Relaxed structures from a DFT study of an interstitial O2 molecule in amorphous In-Ga-Zn oxide (In:Ga:Zn = 10:1:1)

They can include metastable forms and reference structures, such as a clean host or a free molecule. Learned potentials proposed many of the starting structures, and made any amorphous part.

A periodic cell (Ga6In60O107Zn6, charge -2), relaxed in HSE06:
179
Lattice="13.3438 0 0 0 13.3438 0 0 0 13.3438" pbc="T T T"
O 3.265 1.731 0.235
In 8.36 6.929 0.155
O 6.349 9.426 0.19
In 11.906 1.482 0.303
O 0.364 2.6 0.344
O 6.04 1.044 0.373
O 4.18 5.947 0.359
O 9.214 8.973 0.451
Ga 11.07 9.317 0.459
In 3.35 3.904 0.605
O 6.94 5.383 0.58
O 8.126 12.133 0.586
O 1.239 10.71 0.829
O 4.066 11.922 0.776
O 11.472 11.123 0.854
In 6.761 3.181 0.99
O 12.847 5.136 1.093
O 10.684 2.882 1.224
Ga 1.783 8.986 1.292
In 5.205 10.37 1.604
In 11.11 6.021 1.689
O 11.652 8.119 1.722
O 3.566 9.06 1.719
In 9.874 12.465 1.676
Zn 0.296 3.599 1.95
In 4.837 0.227 1.951
In 5.334 5.878 2.05
O 11.981 0.179 2.147
In 13.22 11.755 2.056
O 5.165 3.775 2.232
O 9.125 6.821 2.212
O 2.186 4.203 2.357
O 7.942 3.519 2.826
In 9.291 8.796 2.797
O 1.361 8.138 2.913
O 9.472 10.826 2.942
O 5.86 11.889 2.944
In 9.755 2.509 3.001
O 9.153 0.486 3.112
O 3.223 0.997 3.057
O 6.176 1.21 3.322
O 10.49 4.721 3.308
In 1.697 6.019 3.429
O 3.807 6.437 3.397
O 6.744 6.478 3.366
O 12.662 10.394 3.522
O 0.22 2.781 3.692
In 12.733 8.3 3.726
O 5.468 9.131 3.71
O 12.993 6.149 3.836
In 3.336 8.748 3.802
O 0.749 12.73 3.775
In 8.511 5.403 3.882
In 2.474 2.822 3.996
In 6.176 3.08 4.124
In 12.487 0.817 4.169
In 7.503 13.241 4.197
O 3.179 10.805 4.271
O 10.767 8.529 4.358
Zn 10.676 10.805 4.413
In 12.164 4.259 4.464
Ga 6.496 7.847 4.532
In 2.756 12.945 4.495
O 11.018 2.353 4.693
O 8.141 8.616 4.675
In 5.313 10.973 4.792
O 4.301 3.556 4.92
O 1.948 4.847 5.239
O 11.627 12.364 5.177
O 7.224 4.403 5.332
In 3.993 5.731 5.432
O 2.804 7.54 5.401
In 0.122 11.229 5.358
O 7.115 11.739 5.641
O 2.539 1.605 5.716
O 9.311 6.217 5.678
O 0.25 9.096 5.739
Ga 9.601 8.117 5.754
O 4.466 12.683 5.794
O 7.367 1.153 5.989
O 5.734 7.036 6
O 13.024 1.19 6.189
O 9.858 10.381 6.177
O 1.718 12.25 6.306
O 12.289 4.438 6.513
O 4.713 9.93 6.561
Zn 0.8 5.18 6.801
In 3.885 2.807 6.906
In 11.501 2.244 6.974
In 1.88 8.265 7.011
In 6.827 5.43 7.12
In 5.972 13.286 7.131
O 4.582 4.817 7.244
In 3.347 11.317 7.211
In 10.818 12.087 7.179
O 10.113 0.66 7.332
In 1.311 0.79 7.255
O 10.57 7.805 7.29
In 8.089 10.67 7.26
In 10.441 5.617 7.399
In 12.289 8.82 7.42
O 12.588 11.002 7.435
In 8.472 1.96 7.557
O 0.278 7.082 7.625
In 5.401 8.442 7.787
O 7.493 8.808 7.81
O 5.332 1.765 7.887
O 10.064 3.445 7.914
O 7.301 3.625 8.205
O 1.984 10.013 8.243
O 3.433 7.686 8.317
O 2.561 2.009 8.42
O 1.883 5.039 8.502
O 8.574 5.941 8.515
O 7.059 12.069 8.501
O 4.356 12.51 8.556
O 6.057 6.666 8.784
O 9.678 11.118 8.756
O 12.42 1.918 8.981
O 11.614 5.545 9.126
In 4.027 5.831 9.072
O 1.258 12.95 9.057
In 0.332 11.018 9.315
O 12.471 9.176 9.509
O 7.958 1.644 9.643
Ga 8.289 4.441 9.594
In 0.285 6.104 9.552
O 4.873 9.61 9.63
In 5.844 2.744 9.662
In 7.843 7.722 9.652
In 3.182 0.331 9.884
In 11.511 3.543 9.873
In 2.108 3.427 9.964
O 4.103 3.985 10.021
In 2.895 9.088 10.024
Zn 8.576 12.255 9.983
In 5.585 11.542 10.088
In 10.545 9.748 10.207
O 12.169 12.168 10.275
In 13.228 0.645 10.39
O 0.224 4.124 10.45
O 8.778 0.828 10.515
O 1.662 7.416 10.548
O 9.733 7.89 10.473
O 6.88 4.217 10.735
O 9.731 4.424 10.72
O 4.891 1.253 10.784
O 7.251 9.534 10.79
Zn 10.736 6.324 10.908
O 1.76 1.556 10.976
O 4.444 6.717 11.073
O 1.337 10.247 11.063
O 3.697 12.044 11.114
O 7.041 12.204 11.407
O 12.604 6.486 11.506
O 9.675 11.153 11.487
In 0.121 8.484 11.618
In 5.594 8.588 11.68
O 7.148 7.032 11.768
O 11.634 3.001 11.955
In 5.783 5.364 12.048
O 3.602 9.105 12.121
O 11.773 9.523 12.13
In 11.487 11.986 12.228
In 2.765 6.788 12.375
O 13.192 0.123 12.51
Ga 4.772 1.667 12.524
In 13.287 4.53 12.505
O 2.068 4.752 12.453
In 7.987 0.416 12.613
In 7.95 10.512 12.599
In 2.805 11.042 12.654
O 5.14 3.478 12.807
In 9.807 3.677 12.754
Zn 1.531 1.306 12.909
O 10.31 0.194 13.109
O 8.2 2.468 13.058
O 10.064 5.744 13.141
O 1.251 7.874 13.317
